Relaxed crystal structures

In4SnTe4 (I-4), relaxed in r2SCAN+rVV10:
{"group": "I-4", "cell": {"a": 10.074, "c": 6.365}, "sites": [["Sn", "2a", 0, 0, 0], ["In", "8g", 0.1972, 0.1006, 0.2573], ["Te", "8g", 0.0928, 0.3218, 0.4827]]}

In2Ga2SnTe4 (C2), relaxed in r2SCAN+rVV10:
{"group": "I2", "cell": {"a": 9.719, "b": 6.22, "c": 9.88, "beta": 88.76}, "sites": [["Sn", "2a", 0, 0, 0], ["In", "4c", 0.1946, 0.2828, 0.0975], ["Ga", "4c", 0.1043, 0.7693, 0.8034], ["Te", "4c", 0.0811, 0.5242, 0.3175], ["Te", "4c", 0.3191, 0.5452, 0.8919]]}

In2Ga2SiTe4 (C2), relaxed in r2SCAN+rVV10:
{"group": "I2", "cell": {"a": 9.517, "b": 6.108, "c": 9.651, "beta": 88.38}, "sites": [["Si", "2a", 0, 0, 0], ["In", "4c", 0.187, 0.2624, 0.0922], ["Ga", "4c", 0.0985, 0.7866, 0.8136], ["Te", "4c", 0.0783, 0.5224, 0.3135], ["Te", "4c", 0.3166, 0.5486, 0.8947]]}

In4Ga4GeSiTe8 (P-4), relaxed in r2SCAN+rVV10:
{"group": "P-4", "cell": {"a": 9.622, "c": 6.103}, "sites": [["Si", "1a", 0, 0, 0], ["Ge", "1d", 0.5, 0.5, 0.5], ["Ga", "4h", 0.1772, 0.0913, 0.2395], ["In", "4h", 0.6978, 0.5998, 0.7397], ["Te", "4h", 0.0783, 0.3024, 0.4778], ["Te", "4h", 0.6063, 0.8271, 0.9969]]}

In2Ga2SiTe4 (P-4), relaxed in r2SCAN+rVV10:
{"group": "P-4", "cell": {"a": 9.601, "c": 6.098}, "sites": [["Si", "1a", 0, 0, 0], ["Si", "1d", 0.5, 0.5, 0.5], ["Ga", "4h", 0.1777, 0.0913, 0.239], ["In", "4h", 0.6955, 0.5995, 0.7373], ["Te", "4h", 0.0789, 0.3028, 0.4778], ["Te", "4h", 0.6051, 0.8263, 0.9973]]}

In2Al2GeTe4 (C2), relaxed in r2SCAN+rVV10:
{"group": "I2", "cell": {"a": 9.56, "b": 6.129, "c": 9.738, "beta": 88.64}, "sites": [["Ge", "2a", 0, 0, 0], ["In", "4c", 0.1835, 0.2725, 0.0922], ["Al", "4c", 0.1007, 0.7921, 0.8069], ["Te", "4c", 0.0809, 0.5336, 0.3139], ["Te", "4c", 0.3156, 0.5576, 0.8956]]}

In2Al2SnTe4 (C2), relaxed in r2SCAN+rVV10:
{"group": "I2", "cell": {"a": 9.745, "b": 6.223, "c": 9.942, "beta": 88.94}, "sites": [["Sn", "2a", 0, 0, 0], ["In", "4c", 0.1886, 0.2911, 0.0971], ["Al", "4c", 0.1058, 0.7785, 0.7976], ["Te", "4c", 0.0833, 0.5377, 0.3177], ["Te", "4c", 0.3164, 0.5552, 0.8931]]}

In4Al4SnSiTe8 (P-4), relaxed in r2SCAN+rVV10:
{"group": "P-4", "cell": {"a": 9.735, "c": 6.175}, "sites": [["Si", "1a", 0, 0, 0], ["Sn", "1d", 0.5, 0.5, 0.5], ["Al", "4h", 0.1763, 0.0931, 0.2428], ["In", "4h", 0.7076, 0.604, 0.7519], ["Te", "4h", 0.0762, 0.3005, 0.4807], ["Te", "4h", 0.6108, 0.8302, 0.999]]}

In2Al2SnTe4 (P-4), relaxed in r2SCAN+rVV10:
{"group": "P-4", "cell": {"a": 9.834, "c": 6.235}, "sites": [["Sn", "1a", 0, 0, 0], ["Sn", "1d", 0.5, 0.5, 0.5], ["Al", "4h", 0.1886, 0.0972, 0.2589], ["In", "4h", 0.7033, 0.6059, 0.7555], ["Te", "4h", 0.0833, 0.3052, 0.4794], ["Te", "4h", 0.6067, 0.8286, 1.004]]}

In2GaAlSiTe4 (P1), relaxed in r2SCAN+rVV10:
{"group": "P1", "cell": {"a": 7.532, "b": 6.115, "c": 7.372, "alpha": 114.69, "beta": 80.99, "gamma": 113.96}, "sites": [["In", "1a", 0.2779, 0.4488, 0.0875], ["In", "1a", 0.7237, 0.0761, 0.9018], ["Ga", "1a", 0.0896, 0.6935, 0.7134], ["Al", "1a", 0.91, 0.8845, 0.2894], ["Si", "1a", 0, 0, 0], ["Te", "1a", 0.2119, 0.8648, 0.4178], ["Te", "1a", 0.3926, 0.6039, 0.7611], ["Te", "1a", 0.6066, 0.4433, 0.2293], ["Te", "1a", 0.7895, 0.2355, 0.5768]]}

In2GaAlSiTe4 (P1), relaxed in r2SCAN:
{"group": "P1", "cell": {"a": 7.596, "b": 6.165, "c": 7.414, "alpha": 114.73, "beta": 81.1, "gamma": 113.94}, "sites": [["In", "1a", 0.2779, 0.4488, 0.0875], ["In", "1a", 0.7248, 0.0774, 0.9037], ["Ga", "1a", 0.0892, 0.6954, 0.7151], ["Al", "1a", 0.9117, 0.8865, 0.2893], ["Si", "1a", 0.0008, 0.0021, 0.001], ["Te", "1a", 0.2088, 0.8607, 0.4175], ["Te", "1a", 0.392, 0.6103, 0.7655], ["Te", "1a", 0.609, 0.4482, 0.2265], ["Te", "1a", 0.794, 0.2355, 0.5785]]}

In2GaAlSiTe4 (P-3m1), relaxed in r2SCAN+rVV10:
{"group": "P-3m1", "cell": {"a": 4.134, "c": 38.264}, "sites": [["Si", "2d", "1/3", "2/3", 0.0092], ["Al", "2d", "1/3", "2/3", 0.0732], ["Te", "2d", "2/3", "1/3", 0.1054], ["Te", "2c", 0, 0, 0.1965], ["In", "2d", "2/3", "1/3", 0.2351], ["In", "2d", "2/3", "1/3", 0.3074], ["Te", "2c", 0, 0, 0.346], ["Te", "2d", "1/3", "2/3", 0.4365], ["Ga", "2c", 0, 0, 0.4684]]}

In2GaAlSiTe4 (P1), relaxed in r2SCAN+rVV10:
{"group": "P1", "cell": {"a": 7.403, "b": 6.108, "c": 7.451, "alpha": 114.11, "beta": 80.33, "gamma": 113.89}, "sites": [["In", "1a", 0.0829, 0.1241, 0.6969], ["In", "1a", 0.7078, 0.5645, 0.892], ["Ga", "1a", 0.2683, 0.9254, 0.0715], ["Al", "1a", 0.8942, 0.3198, 0.2668], ["Si", "1a", 0, 0, 0], ["Te", "1a", 0.2056, 0.7634, 0.3677], ["Te", "1a", 0.3929, 0.6116, 0.7574], ["Te", "1a", 0.5765, 0.3775, 0.2031], ["Te", "1a", 0.7602, 0.1496, 0.5576]]}
